Relaxed structures from a DFT study of the aqueous cleavage of the Si-H bond of Si(SiH3)3-H (a cluster model of silicon) by two HF; 3 further explicit waters, its parts already together

They can include metastable forms and fragments. Learned potentials proposed many of the starting structures.

The reactants' complex (2 F, 18 H, 3 O and 4 Si atoms, singlet), relaxed in B3LYP-D4 in a continuum of water:
27
pbc="F F F"
Si 2.258 1.863 -1.958
Si 1.04 0.233 -0.789
Si -0.004 -1.2 -2.325
Si 2.489 -1 0.584
H 0.015 0.905 0.05
F -3.007 -0.763 -0.341
F -1.6 1.977 2.318
O -0.352 0.014 2.882
O -1.332 -1.995 1.445
O -2.757 1.628 -0.076
H 1.368 2.651 -2.852
H 2.929 2.802 -1.02
H 3.301 1.21 -2.792
H 1.007 -1.675 -3.308
H -0.586 -2.39 -1.65
H -1.08 -0.495 -3.069
H 1.782 -2.148 1.212
H 3.062 -0.149 1.66
H 3.61 -1.537 -0.234
H -1.911 -1.609 0.753
H -2.892 0.246 -0.241
H -0.468 -0.222 3.816
H -1.063 1.123 2.577
H -0.644 -2.478 0.962
H -0.7 -0.765 2.353
H -2.317 1.799 0.792
H -2.146 1.973 -0.747

The products' complex (2 F, 18 H, 3 O and 4 Si atoms, singlet), relaxed in B3LYP-D4 in a continuum of water:
27
pbc="F F F"
Si 1.281 -1.563 -1.427
Si 1.003 -0.968 0.835
Si 1.844 1.167 1.375
Si -1.151 -1.392 1.689
H 0.284 -4.367 0.458
F 1.995 -2.02 1.669
F -2.463 -0.193 -1.994
O -2.003 2.534 1.053
O 0.689 2.465 -2.272
O -0.708 0.836 -0.617
H 2.283 -2.659 -1.521
H 0.009 -2.041 -2.023
H 1.776 -0.412 -2.226
H 2.326 1.88 0.164
H 2.992 1.015 2.311
H 0.812 2.003 2.039
H -2.08 -1.839 0.621
H -1.718 -0.178 2.333
H -1.065 -2.464 2.717
H -1.744 0.215 -1.432
H -0.3 -4.251 -0.015
H -2.921 2.681 0.776
H -2.076 2.101 1.919
H 0.678 2.138 -3.186
H 1.624 2.432 -2.014
H -1.181 1.46 -0.005
H -0.186 1.42 -1.227
